Relaxed crystal structures

GdBi2O4Cl (P4/mmm), relaxed in r2SCAN:
{"group": "P4/mmm", "cell": {"a": 3.885, "c": 9.02}, "sites": [["Gd", "1a", 0, 0, 0], ["Bi", "2h", 0.5, 0.5, 0.2787], ["O", "4i", 0, 0.5, 0.157], ["Cl", "1b", 0, 0, 0.5]]}

MgBe4B3 (P4/mmm), relaxed in r2SCAN:
{"group": "P4/mmm", "cell": {"a": 3.293, "c": 6.323}, "sites": [["B", "1a", 0, 0, 0], ["B", "2h", 0.5, 0.5, 0.3689], ["Be", "4i", 0, 0.5, 0.1707], ["Mg", "1b", 0, 0, 0.5]]}

LaIr3Zn4 (P4/mmm), relaxed in PBE:
{"group": "P4/mmm", "cell": {"a": 4.221, "c": 8.337}, "sites": [["Ir", "1a", 0, 0, 0], ["Ir", "2h", 0.5, 0.5, 0.3538], ["Zn", "4i", 0, 0.5, 0.1713], ["La", "1b", 0, 0, 0.5]]}

NaRh4SbAs2 (P4/mmm), relaxed in r2SCAN:
{"group": "P4/mmm", "cell": {"a": 4.125, "c": 8.327}, "sites": [["Sb", "1a", 0, 0, 0], ["As", "2h", 0.5, 0.5, 0.3434], ["Rh", "4i", 0, 0.5, 0.1954], ["Na", "1b", 0, 0, 0.5]]}

MgRh4SbAs2 (P4/mmm), relaxed in PBE:
{"group": "P4/mmm", "cell": {"a": 4.236, "c": 7.931}, "sites": [["Sb", "1a", 0, 0, 0], ["As", "2h", 0.5, 0.5, 0.3475], ["Rh", "4i", 0, 0.5, 0.2054], ["Mg", "1b", 0, 0, 0.5]]}

CaCo4As3 (P4/mmm), relaxed in PBE:
{"group": "P4/mmm", "cell": {"a": 3.843, "c": 8.267}, "sites": [["As", "1a", 0, 0, 0], ["As", "2h", 0.5, 0.5, 0.3174], ["Co", "4i", 0, 0.5, 0.1643], ["Ca", "1b", 0, 0, 0.5]]}

CaNi4Ge3 (P4/mmm), relaxed in r2SCAN:
{"group": "P4/mmm", "cell": {"a": 3.936, "c": 7.758}, "sites": [["Ge", "1a", 0, 0, 0], ["Ge", "2h", 0.5, 0.5, 0.3323], ["Ni", "4i", 0, 0.5, 0.1701], ["Ca", "1b", 0, 0, 0.5]]}

YCo4As3 (P4/mmm), relaxed in PBE:
{"group": "P4/mmm", "cell": {"a": 3.897, "c": 7.767}, "sites": [["As", "1a", 0, 0, 0], ["As", "2h", 0.5, 0.5, 0.3287], ["Co", "4i", 0, 0.5, 0.1722], ["Y", "1b", 0, 0, 0.5]]}

LiRh4SbAs2 (P4/mmm), relaxed in r2SCAN:
{"group": "P4/mmm", "cell": {"a": 4.114, "c": 8.188}, "sites": [["Sb", "1a", 0, 0, 0], ["As", "2h", 0.5, 0.5, 0.3483], ["Rh", "4i", 0, 0.5, 0.2], ["Li", "1b", 0, 0, 0.5]]}

Rh4CdSbAs2 (P4/mmm), relaxed in PBE:
{"group": "P4/mmm", "cell": {"a": 4.296, "c": 7.795}, "sites": [["Sb", "1a", 0, 0, 0], ["As", "2h", 0.5, 0.5, 0.344], ["Rh", "4i", 0, 0.5, 0.2055], ["Cd", "1b", 0, 0, 0.5]]}

CaCo4As3 (P4/mmm), relaxed in r2SCAN:
{"group": "P4/mmm", "cell": {"a": 3.798, "c": 8.285}, "sites": [["As", "1a", 0, 0, 0], ["As", "2h", 0.5, 0.5, 0.3142], ["Co", "4i", 0, 0.5, 0.1627], ["Ca", "1b", 0, 0, 0.5]]}

NaRh4As2Te (P4/mmm), relaxed in r2SCAN:
{"group": "P4/mmm", "cell": {"a": 4.108, "c": 8.436}, "sites": [["Te", "1a", 0, 0, 0], ["As", "2h", 0.5, 0.5, 0.3458], ["Rh", "4i", 0, 0.5, 0.1955], ["Na", "1b", 0, 0, 0.5]]}
